Relaxed surfaces of GaN7Sc7 (P4/mmm)

Miller indices refer to the conventional cell with roughly a = 3.2 Å, c = 17.5 Å. A slab's termination, or an adsorbate's site, needn't be the most stable one. Unless it was free, the lattice is the bulk crystal's, which may come from another functional.

A (001) slab (1 Ga, 7 N and 7 Sc atoms), relaxed in r2SCAN with the first 8 atoms held:
15
Lattice="3.1763 0 0 0 3.1763 0 0 0 30.3679" pbc="T T F"
Sc 0 0 11.721
N 1.588 1.588 11.682
N 0 0 13.948
Sc 1.588 1.588 13.957
Sc 0 0 16.198
N 1.588 1.588 16.198
N 0 0 18.449
Sc 1.588 1.588 18.439
Ga 0 0 7.359
N 0 0 9.475
Sc 1.588 1.588 9.516
Sc 0 0 20.698
N 1.588 1.588 20.702
N 0 0 22.892
Sc 1.588 1.588 22.884

A (111) slab (5 Ga, 35 N and 35 Sc atoms), relaxed in r2SCAN with the first 30 atoms held:
75
Lattice="4.492 0 0 2.246 17.6403 0 0 0 25.7803" pbc="T T F"
Sc 2.246 8.391 10.792
N 4.492 8.391 10.792
N 2.246 10.623 11.078
Sc 4.492 10.614 11.077
Sc 2.246 12.832 11.362
N 4.492 12.871 11.367
N 2.246 15.027 11.643
Sc 4.492 15.056 11.647
Ga 2.246 17.068 11.905
Sc 2.246 1.44 12.164
N 4.492 1.469 12.167
N 2.246 3.626 12.444
Sc 4.492 3.664 12.449
Sc 2.246 5.883 12.734
N 4.492 5.873 12.733
N 2.246 8.105 13.019
Sc 4.492 8.105 13.019
Sc 2.246 10.328 13.305
N 4.492 10.337 13.306
Sc 4.492 12.546 13.589
N 2.246 12.585 13.594
N 4.492 14.741 13.871
Sc 2.246 14.77 13.875
Ga 4.492 16.782 14.133
N 2.246 1.183 14.395
Sc 4.492 1.154 14.391
N 4.492 3.34 14.672
Sc 2.246 3.378 14.677
N 2.246 5.587 14.96
Sc 4.492 5.597 14.962
Ga 4.492 0.052 7.51
N 4.492 2.032 7.792
Sc 2.246 2.111 7.87
N 2.246 4.216 8.044
Sc 4.492 4.253 8.082
N 4.492 6.445 8.321
Sc 2.246 6.456 8.347
N 2.246 8.671 8.61
Sc 4.492 8.659 8.626
Ga 4.492 17.052 8.802
Sc 2.246 10.869 8.908
N 4.492 10.888 8.894
N 2.246 13.112 9.174
Sc 4.492 13.057 9.186
Sc 2.246 15.235 9.44
N 4.492 15.235 9.447
Sc 4.492 1.716 9.994
N 2.246 1.801 9.98
N 4.492 3.949 10.22
Sc 2.246 3.955 10.257
N 2.246 6.182 10.501
Sc 4.492 6.168 10.519
Sc 2.246 7.808 15.229
N 4.492 7.808 15.261
Sc 4.492 10.025 15.519
N 2.246 10.047 15.55
Sc 2.246 12.236 15.794
N 4.492 12.28 15.831
Ga 2.246 16.586 16
Sc 4.492 14.47 16.234
N 2.246 14.546 16.271
Sc 2.246 0.965 16.573
N 4.492 0.834 16.692
Sc 4.492 3.121 16.845
N 2.246 3.043 16.866
Sc 2.246 5.33 17.125
N 4.492 5.275 17.154
N 2.246 7.508 17.429
Sc 4.492 7.525 17.411
Sc 2.246 9.71 17.69
N 4.492 9.712 17.716
N 2.246 11.942 18.01
Sc 4.492 11.903 17.983
Sc 2.246 13.973 18.332
N 4.492 14.02 18.29

A (110) slab (5 Ga, 35 N and 35 Sc atoms), relaxed in r2SCAN:
75
Lattice="4.492 0 0 0 17.4967 0 0 0 23.884" pbc="T T F"
N 0 1.97 7.422
N 0 15.527 7.422
Sc 2.246 2.141 7.535
N 2.246 4.239 7.463
Sc 0 4.312 7.506
N 0 6.489 7.473
Sc 2.246 6.529 7.504
Sc 0 8.748 7.498
N 2.246 8.748 7.47
N 0 11.007 7.473
Sc 2.246 10.968 7.504
Sc 0 13.184 7.506
N 2.246 13.258 7.463
Sc 2.246 15.356 7.535
Ga 0 0 7.84
Ga 2.246 0 9.687
Sc 0 2.073 9.745
N 2.246 2.125 9.657
N 0 4.261 9.667
Sc 2.246 4.299 9.718
Sc 0 6.524 9.696
N 2.246 6.517 9.669
N 0 8.748 9.668
Sc 2.246 8.748 9.693
Sc 0 10.973 9.696
N 2.246 10.979 9.669
N 0 13.235 9.667
Sc 2.246 13.198 9.718
Sc 0 15.424 9.745
N 2.246 15.372 9.657
Ga 0 0 11.942
Sc 2.246 2.036 11.942
N 0 2.128 11.942
Sc 0 4.309 11.942
N 2.246 4.266 11.942
N 0 6.517 11.942
Sc 2.246 6.527 11.942
Sc 0 8.748 11.942
N 2.246 8.748 11.942
N 0 10.98 11.942
Sc 2.246 10.97 11.942
Sc 0 13.188 11.942
N 2.246 13.231 11.942
N 0 15.369 11.942
Sc 2.246 15.461 11.942
Sc 0 2.073 14.139
Sc 0 15.424 14.139
Ga 2.246 0 14.197
N 2.246 2.125 14.227
N 0 4.261 14.217
Sc 2.246 4.299 14.166
Sc 0 6.524 14.188
N 2.246 6.517 14.215
N 0 8.748 14.216
Sc 2.246 8.748 14.191
Sc 0 10.973 14.188
N 2.246 10.979 14.215
N 0 13.235 14.217
Sc 2.246 13.198 14.166
N 2.246 15.372 14.227
Ga 0 0 16.044
Sc 2.246 2.141 16.349
Sc 2.246 15.356 16.349
N 2.246 4.239 16.421
Sc 0 4.312 16.378
N 0 6.489 16.411
Sc 2.246 6.529 16.38
Sc 0 8.748 16.386
N 2.246 8.748 16.414
N 0 11.007 16.411
Sc 2.246 10.968 16.38
Sc 0 13.184 16.378
N 2.246 13.258 16.421
N 0 1.97 16.462
N 0 15.527 16.462

A (113) slab (5 Ga, 35 N and 35 Sc atoms), relaxed in r2SCAN with the first 32 atoms held:
75
Lattice="4.492 0 0 2.246 18.7493 0 0 0 28.1135" pbc="T T F"
N 2.246 6.55 11.961
Sc 4.492 6.55 11.961
N 2.246 13.6 12.269
Sc 4.492 13.627 12.28
N 4.492 1.528 12.434
Sc 2.246 1.564 12.448
Sc 2.246 8.641 12.766
N 4.492 8.65 12.77
Ga 2.246 15.521 13.009
N 2.246 3.642 13.248
Sc 4.492 3.651 13.251
Sc 4.492 10.728 13.57
N 2.246 10.764 13.584
N 2.246 17.441 13.748
Sc 4.492 17.414 13.738
Sc 2.246 5.742 14.057
N 4.492 5.742 14.057
Sc 2.246 12.82 14.376
N 4.492 12.793 14.365
N 2.246 0.721 14.53
Sc 4.492 0.757 14.544
N 2.246 7.843 14.866
Sc 4.492 7.834 14.862
Ga 4.492 14.714 15.105
Sc 2.246 2.844 15.347
N 4.492 2.835 15.344
Sc 2.246 9.921 15.666
N 4.492 9.957 15.68
Sc 2.246 16.607 15.834
N 4.492 16.634 15.844
N 2.246 4.935 16.153
Sc 4.492 4.935 16.153
N 2.246 1.202 7.607
Sc 4.492 1.206 7.587
Sc 2.246 3.194 8.332
N 4.492 3.164 8.317
N 2.246 5.284 9.114
Sc 4.492 5.281 9.126
Ga 2.246 16.841 9.069
Sc 2.246 0.323 9.503
N 4.492 0.27 9.538
Sc 2.246 7.35 9.926
N 4.492 7.354 9.916
N 2.246 2.369 10.359
Sc 4.492 2.392 10.386
N 2.246 9.449 10.724
Sc 4.492 9.438 10.73
Ga 4.492 16.37 10.883
N 4.492 4.465 11.146
Sc 2.246 4.466 11.166
Sc 2.246 11.525 11.522
N 4.492 11.559 11.52
Sc 2.246 18.277 11.66
N 4.492 18.256 11.679
N 2.246 12.049 16.485
Sc 4.492 11.987 16.537
N 2.246 18.673 16.575
Sc 4.492 18.696 16.583
Sc 2.246 7.011 16.95
N 4.492 7.003 16.961
Ga 2.246 13.997 17.057
N 2.246 2.034 17.389
Sc 4.492 2.044 17.383
N 2.246 9.103 17.747
Sc 4.492 9.088 17.727
Sc 2.246 4.125 18.187
N 4.492 4.116 18.195
Sc 2.246 11.132 18.622
N 4.492 11.11 18.573
N 2.246 6.188 18.993
Sc 4.492 6.193 18.986
Sc 2.246 8.262 19.788
N 4.492 8.274 19.802
Sc 4.492 10.246 20.5
N 2.246 10.264 20.507

A (112) slab (5 Ga, 35 N and 35 Sc atoms), relaxed in r2SCAN with the first 33 atoms held:
75
Lattice="4.492 0 0 0 18.0641 0 0 0 26.9437" pbc="T T F"
Sc 0 7.357 11.296
N 2.246 7.357 11.296
Ga 2.246 16.389 11.296
Sc 0 0.29 11.801
N 2.246 0.318 11.808
N 0 9.536 11.856
Sc 2.246 9.527 11.854
N 0 2.423 12.349
Sc 2.246 2.461 12.358
Sc 0 11.694 12.41
N 2.246 11.731 12.42
Sc 0 4.627 12.915
N 2.246 4.618 12.912
N 0 13.837 12.96
Sc 2.246 13.865 12.967
N 0 6.798 13.472
Sc 2.246 6.798 13.472
Ga 0 15.83 13.472
Sc 0 8.969 14.029
N 2.246 8.978 14.032
N 0 17.824 13.984
Sc 2.246 17.795 13.976
Sc 0 1.902 14.534
N 2.246 1.865 14.524
Sc 2.246 11.135 14.585
N 0 11.173 14.595
N 0 4.06 15.088
Sc 2.246 4.069 15.09
Sc 0 13.306 15.143
N 2.246 13.278 15.136
Sc 0 6.24 15.647
N 2.246 6.24 15.647
Ga 2.246 15.272 15.647
Sc 0 1.556 7.54
N 2.246 1.546 7.57
N 0 3.567 8.07
Sc 2.246 3.598 8.088
Sc 0 5.76 8.632
N 2.246 5.765 8.616
N 0 7.913 9.173
Sc 2.246 7.907 9.184
Ga 0 16.832 9.306
N 0 0.813 9.591
Sc 2.246 0.855 9.557
Sc 0 10.066 9.735
N 2.246 10.081 9.729
Sc 0 3.03 10.218
N 2.246 3.006 10.189
Sc 2.246 12.228 10.299
N 0 12.264 10.282
N 0 5.185 10.73
Sc 2.246 5.189 10.75
Sc 0 14.349 10.788
N 2.246 14.325 10.897
N 2.246 17.335 16.047
N 0 8.411 16.214
Sc 2.246 8.407 16.194
Sc 0 17.311 16.156
Sc 2.246 1.368 16.645
N 0 1.332 16.662
Sc 0 10.566 16.726
N 2.246 10.59 16.755
Sc 0 3.53 17.209
N 2.246 3.515 17.215
Sc 2.246 12.741 17.387
N 0 12.783 17.352
Ga 0 14.828 17.637
N 0 5.683 17.771
Sc 2.246 5.689 17.759
Sc 0 7.837 18.312
N 2.246 7.831 18.327
N 0 10.029 18.874
Sc 2.246 9.998 18.856
Sc 0 12.04 19.403
N 2.246 12.05 19.374
